Relaxed structures from a DFT study of the gas-phase ligand exchange Ni(CH2CHCH2)Cp + SiH3N(CH3)2 → Ni(N(CH3)2)Cp + SiH3CH2CHCH2

They can include metastable forms and fragments. Learned potentials proposed many of the starting structures.

A free molecule (7 C, 11 H, 1 N and 1 Ni atoms, triplet), relaxed in ωB97X-D3(BJ):
20
pbc="F F F"
Ni 0.175 0.364 -0.354
C -1.607 -0.967 1.493
H -2.478 -1.577 1.175
H -1.834 -0.584 2.509
H -0.735 -1.633 1.567
N -1.342 0.107 0.567
C -2.464 1.012 0.434
H -2.236 1.823 -0.278
H -2.727 1.483 1.403
H -3.371 0.49 0.068
C 1.844 0.915 -1.587
H 1.834 1.784 -2.246
C 1.443 -0.407 -1.941
H 1.066 -0.725 -2.913
C 1.622 -1.237 -0.797
H 1.386 -2.299 -0.735
C 2.136 -0.432 0.258
H 2.363 -0.77 1.269
C 2.276 0.899 -0.228
H 2.649 1.754 0.336

A free molecule (7 C, 11 H, 1 N and 1 Ni atoms, singlet), relaxed in ωB97X-D3(BJ):
20
pbc="F F F"
Ni 0.173 0.511 0.01
C 1.996 -1.084 -1.452
H 1.796 -1.46 -2.475
H 2.446 -0.083 -1.544
H 2.753 -1.755 -0.999
N 0.787 -1.037 -0.658
C 0.172 -2.335 -0.515
H -0.107 -2.762 -1.5
H 0.858 -3.057 -0.03
H -0.738 -2.262 0.097
C -1.735 1.567 -0.069
H -2.378 1.59 -0.948
C -0.672 2.469 0.217
H -0.367 3.317 -0.397
C -0.082 2.078 1.458
H 0.75 2.576 1.956
C -0.786 0.938 1.939
H -0.572 0.394 2.859
C -1.797 0.615 0.991
H -2.495 -0.219 1.059

The products' complex (10 C, 19 H, 1 N, 1 Ni and 1 Si atoms, singlet), relaxed in ωB97X-D3(BJ):
32
pbc="F F F"
Ni 0.073 0.73 -0.381
C -2.072 -1.316 -0.323
H -3.148 -1.541 -0.429
H -1.575 -1.863 -1.142
C -1.897 0.165 -0.53
H -2.195 0.551 -1.513
C -1.728 1.092 0.486
H -1.668 0.767 1.527
H -1.941 2.149 0.315
C 1.557 0.767 -1.949
H 2.012 -0.126 -2.375
C 0.433 1.445 -2.434
H -0.169 1.166 -3.298
C 0.154 2.523 -1.526
H -0.68 3.22 -1.616
C 1.186 2.584 -0.547
H 1.268 3.308 0.263
C 2.005 1.453 -0.754
H 2.865 1.164 -0.15
C 1.084 -0.302 1.982
H 2.097 0.127 1.856
H 0.451 0.455 2.468
H 1.171 -1.158 2.68
N 0.486 -0.742 0.729
C 1.383 -1.687 0.075
H 1.534 -2.574 0.717
H 0.947 -2.035 -0.873
H 2.384 -1.264 -0.138
Si -1.479 -2.023 1.334
H -1.432 -1.101 2.5
H -2.68 -2.867 1.716
H -0.426 -3.07 1.329
